Relaxed structures from a DFT study of Te substituting for Cu at the Σ5 (310)[001] symmetric tilt grain boundary in fcc Cu; one Te atom per 0.20 nm² of boundary, pulled along its normal at 0 K with the lateral lattice held, 40-site bicrystal 3.6 Å across at its narrowest with boundaries 12 Å apart

They can include metastable forms, forms that only their symmetry keeps from distorting, and reference structures, such as a clean host or a free molecule. Many lattices were held, and may come from another functional. Learned potentials proposed many of the starting structures, and made any amorphous part.

A periodic cell (38 Cu and 2 Te atoms), relaxed in RPBE with the lattice held, which leaves a tensile stress of 9.8 GPa along z:
40
Lattice="3.6801 0 0 0 5.8187 0 0 0 27.5393" pbc="T T T"
Te 2.751 4.567 0.018
Cu 0.908 3.067 1.584
Cu 2.748 1.329 2.18
Cu 0.908 5.453 2.881
Cu 2.748 3.703 3.47
Cu 0.908 1.969 4.025
Cu 2.747 0.242 4.706
Cu 0.908 4.312 5.302
Cu 2.748 2.583 5.956
Cu 0.907 0.864 6.567
Cu 2.748 4.955 7.196
Cu 0.907 3.236 7.809
Cu 2.747 1.508 8.462
Cu 0.907 5.578 9.057
Cu 2.747 3.852 9.738
Cu 0.908 2.118 10.293
Cu 2.748 0.367 10.884
Cu 0.908 4.492 11.586
Cu 2.747 2.753 12.177
Te 0.897 1.247 13.732
Cu 2.749 4.857 13.809
Cu 2.749 2.715 15.355
Cu 0.91 4.456 15.955
Cu 2.75 0.337 16.646
Cu 0.909 2.088 17.241
Cu 2.749 3.827 17.796
Cu 0.908 5.559 18.476
Cu 2.749 1.492 19.07
Cu 0.908 3.226 19.725
Cu 2.748 4.95 20.336
Cu 0.908 0.863 20.965
Cu 2.749 2.587 21.577
Cu 0.909 4.321 22.231
Cu 2.749 0.253 22.825
Cu 0.909 1.985 23.505
Cu 2.749 3.724 24.06
Cu 0.909 5.476 24.657
Cu 2.749 1.356 25.347
Cu 0.909 3.097 25.945
Cu 0.91 0.958 27.492
